Relaxed structures: MoPd2Cu

In MoPd2Cu, every Pd atom was replaced by Ni, Zn or Pt. Each began in the structure of MoPd2Cu, and the atoms and the lattice relaxed within its symmetry.

MoPd2Cu (I4/mmm), relaxed in r2SCAN (VASP):
{"group": "I4/mmm", "cell": {"a": 3.796, "c": 7.84}, "sites": [["Cu", "2b", 0, 0, 0.5], ["Mo", "2a", 0, 0, 0], ["Pd", "4d", 0, 0.5, 0.25]]}

MoPd2Cu (I4/mmm), relaxed in PBEsol (VASP):
{"group": "I4/mmm", "cell": {"a": 3.772, "c": 7.779}, "sites": [["Cu", "2b", 0, 0, 0.5], ["Mo", "2a", 0, 0, 0], ["Pd", "4d", 0, 0.5, 0.25]]}

MoNi2Cu (I4/mmm), relaxed in PBEsol (VASP):
{"group": "I4/mmm", "cell": {"a": 3.661, "c": 7.021}, "sites": [["Cu", "2b", 0, 0, 0.5], ["Mo", "2a", 0, 0, 0], ["Ni", "4d", 0, 0.5, 0.25]]}

MoZn2Cu (I4/mmm), spin-polarized, relaxed in PBEsol (VASP):
{"group": "I4/mmm", "cell": {"a": 3.901, "c": 7.127}, "sites": [["Cu", "2b", 0, 0, 0.5], ["Mo", "2a", 0, 0, 0], ["Zn", "4d", 0, 0.5, 0.25]]}

MoPt2Cu (I4/mmm), relaxed in PBEsol (VASP):
{"group": "I4/mmm", "cell": {"a": 3.809, "c": 7.78}, "sites": [["Cu", "2b", 0, 0, 0.5], ["Mo", "2a", 0, 0, 0], ["Pt", "4d", 0, 0.5, 0.25]]}

MoNi2Cu (I4/mmm), held on the lattice of MoPd2Cu, spin-polarized, relaxed in r2SCAN (VASP):
{"group": "I4/mmm", "cell": {"a": 3.796, "c": 7.84}, "sites": [["Cu", "2b", 0, 0, 0.5], ["Mo", "2a", 0, 0, 0], ["Ni", "4d", 0, 0.5, 0.25]]}

MoNi2Cu (I4/mmm), held on the lattice of MoPd2Cu, spin-polarized, relaxed in PBEsol (VASP):
{"group": "I4/mmm", "cell": {"a": 3.772, "c": 7.778}, "sites": [["Cu", "2b", 0, 0, 0.5], ["Mo", "2a", 0, 0, 0], ["Ni", "4d", 0, 0.5, 0.25]]}
